Relaxed structures: Fdd2 Sr3P4(110) on I41/amd BaCu2O2(001)

1 cell of Sr3P4(110) on 2 of BaCu2O2(001), with [001] along [100]; the film is strained by +1.3% and −2.5% in the plane and +0.5% along its normal. The learned potential PET-MAD placed the film on the substrate, for up to three pairs of terminations. DFT then relaxed up to 6 Å on each side of the interface, with the rest of the substrate held and the rest of the film rigid, and the same atoms of each slab alone.

The interface (16 Ba, 32 Cu, 32 O, 32 P and 24 Sr atoms), relaxed in r2SCAN+rVV10:
136
Lattice="5.6927 0 0 0 11.3854 0 0 0 56" pbc="T T F"
O 5.657 0.018 7.535
Ba 2.846 5.625 7.499
O 5.657 5.711 7.535
Ba 2.846 11.318 7.499
Cu 5.679 1.821 7.565
Cu 5.679 7.514 7.565
O 2.84 2.892 7.915
O 2.84 8.584 7.915
Cu 1.48 2.893 9.108
Cu 4.196 2.895 9.114
Cu 1.48 8.586 9.108
Cu 4.196 8.588 9.114
Ba 5.687 0.007 10.139
Ba 5.687 5.7 10.139
O 2.843 0.006 10.217
O 5.687 2.953 10.176
O 2.843 5.698 10.217
O 5.687 8.646 10.176
Cu 2.845 1.444 11.375
Cu 2.845 4.246 11.363
Cu 2.845 7.136 11.375
Cu 2.845 9.939 11.363
O 2.846 2.846 12.576
O 2.846 8.539 12.576
Ba 0 2.846 12.679
Ba 0 8.539 12.679
O 0 0 12.783
O 0 5.693 12.783
Cu 1.423 0 13.933
Cu 4.269 0 13.933
Cu 1.423 5.693 13.933
Cu 4.269 5.693 13.933
O 2.846 0 15.082
O 2.846 5.693 15.082
Ba 2.846 2.846 15.186
Ba 2.846 8.539 15.186
O 0 2.846 15.29
O 0 8.539 15.29
Cu 0 1.423 16.439
Cu 0 4.269 16.439
Cu 0 7.116 16.439
Cu 0 9.962 16.439
O 0 0 17.589
O 0 5.693 17.589
Ba 2.846 0 17.693
Ba 2.846 5.693 17.693
O 2.846 2.846 17.796
O 2.846 8.539 17.796
Cu 1.423 2.846 18.946
Cu 4.269 2.846 18.946
Cu 1.423 8.539 18.946
Cu 4.269 8.539 18.946
O 0 2.846 20.096
O 0 8.539 20.096
Ba 0 0 20.199
Ba 0 5.693 20.199
O 2.846 0 20.303
O 2.846 5.693 20.303
Cu 2.812 1.426 21.445
Cu 2.788 4.254 21.415
Cu 2.921 7.128 21.422
Cu 2.933 9.971 21.459
O 2.746 2.858 22.577
Ba 0.176 8.432 22.649
O 3.002 8.531 22.583
O 0.334 11.333 22.741
Ba 5.564 2.927 22.753
O 5.507 5.611 23.064
Cu 1.788 0.043 23.849
Cu 4.614 0.042 23.873
Cu 1.189 5.775 24.276
Cu 4.117 5.779 24.291
O 3.225 0.256 24.992
O 5.66 8.141 25.146
Ba 2.59 3.004 25.199
Ba 3.184 8.754 25.186
O 5.19 2.805 25.298
O 2.631 6.05 25.386
Cu 0.295 10.012 25.361
Cu 5.608 4.253 26.365
Sr 4.971 1.205 27.129
Sr 0.863 7.165 27.188
P 1.261 10.416 27.224
P 2.099 2.371 28.336
P 0.735 4.092 28.392
P 5.292 9.822 28.577
Sr 3.679 4.658 29.485
Sr 2.457 10.313 29.677
P 0.88 5.6 30.089
P 2.39 7.248 30.101
P 5.213 11.199 30.366
Sr 0.9 2.485 31.181
Sr 5.257 8.165 31.2
P 0.896 10.919 32.111
P 3.734 3.288 32.29
Sr 3.774 0.259 33.025
Sr 2.35 5.986 33.056
P 2.338 2.968 33.988
P 5.153 6.894 33.993
P 3.757 8.632 34.018
Sr 5.185 3.689 34.898
Sr 0.909 9.377 34.9
P 5.154 0.481 35.797
P 2.338 4.404 35.807
P 3.76 10.13 35.786
Sr 2.349 1.389 36.74
Sr 3.775 7.111 36.774
P 3.738 4.079 37.501
P 0.892 7.886 37.839
Sr 0.927 4.852 38.567
Sr 5.196 10.579 38.598
P 2.307 0.101 39.535
P 5.184 7.561 39.53
P 0.911 1.839 39.56
Sr 3.755 2.584 40.442
Sr 2.338 8.281 40.44
P 0.913 3.338 41.328
P 2.308 5.074 41.339
P 5.184 8.997 41.349
Sr 0.929 0.318 42.316
Sr 5.195 5.982 42.282
P 0.892 8.672 43.043
P 3.756 1.025 43.329
Sr 2.362 3.707 44.111
Sr 3.785 9.43 44.121
P 2.316 0.73 45.01
P 5.217 4.678 45.133
P 3.754 6.377 45.129
Sr 0.921 7.269 45.769
Sr 5.135 1.38 46.011
P 2.202 2.157 46.848
P 5.118 9.555 46.935
P 3.807 7.74 47.008
Sr 3.746 4.649 47.702
Sr 2.384 10.578 47.764
P 3.566 1.823 48.53

The strained slab of Fdd2 Sr3P4(110) alone (32 P and 24 Sr atoms), relaxed in r2SCAN+rVV10:
56
Lattice="5.6927 0 0 0 11.3854 0 0 0 35.84" pbc="T T F"
P 0.741 10.06 7.063
Sr 5.227 1.313 7.797
Sr 0.884 7.262 7.872
P 2.259 2.334 8.628
P 0.944 4.146 8.586
P 5.039 9.763 8.716
Sr 2.273 10.519 9.588
Sr 3.756 4.611 9.814
P 2.373 7.202 10.419
P 0.896 5.513 10.452
P 5.152 11.153 10.562
Sr 0.944 2.448 11.46
Sr 5.213 8.205 11.469
P 0.909 10.885 12.275
P 3.748 3.237 12.559
Sr 3.771 0.208 13.275
Sr 2.347 5.936 13.306
P 2.335 2.918 14.238
P 5.15 6.843 14.243
P 3.754 8.581 14.268
Sr 5.182 3.638 15.149
Sr 0.906 9.326 15.15
P 5.151 0.431 16.047
P 3.757 10.08 16.036
P 2.335 4.354 16.057
Sr 2.346 1.339 16.99
Sr 3.773 7.06 17.024
P 3.735 4.029 17.751
P 0.889 7.835 18.09
Sr 0.925 4.801 18.817
Sr 5.193 10.528 18.848
P 2.304 0.051 19.785
P 0.908 1.789 19.81
P 5.181 7.51 19.78
Sr 3.752 2.534 20.692
Sr 2.336 8.231 20.691
P 0.91 3.287 21.578
P 2.305 5.023 21.589
P 5.182 8.946 21.599
Sr 5.192 5.932 22.532
Sr 0.926 0.268 22.566
P 0.889 8.621 23.293
P 3.754 0.974 23.58
Sr 2.359 3.656 24.361
Sr 3.783 9.379 24.371
P 2.313 0.679 25.261
P 5.214 4.627 25.383
P 3.751 6.327 25.379
Sr 0.919 7.219 26.019
Sr 5.132 1.329 26.261
P 2.199 2.106 27.098
P 5.115 9.504 27.186
P 3.804 7.689 27.259
Sr 3.744 4.599 27.952
Sr 2.381 10.528 28.014
P 3.563 1.772 28.781
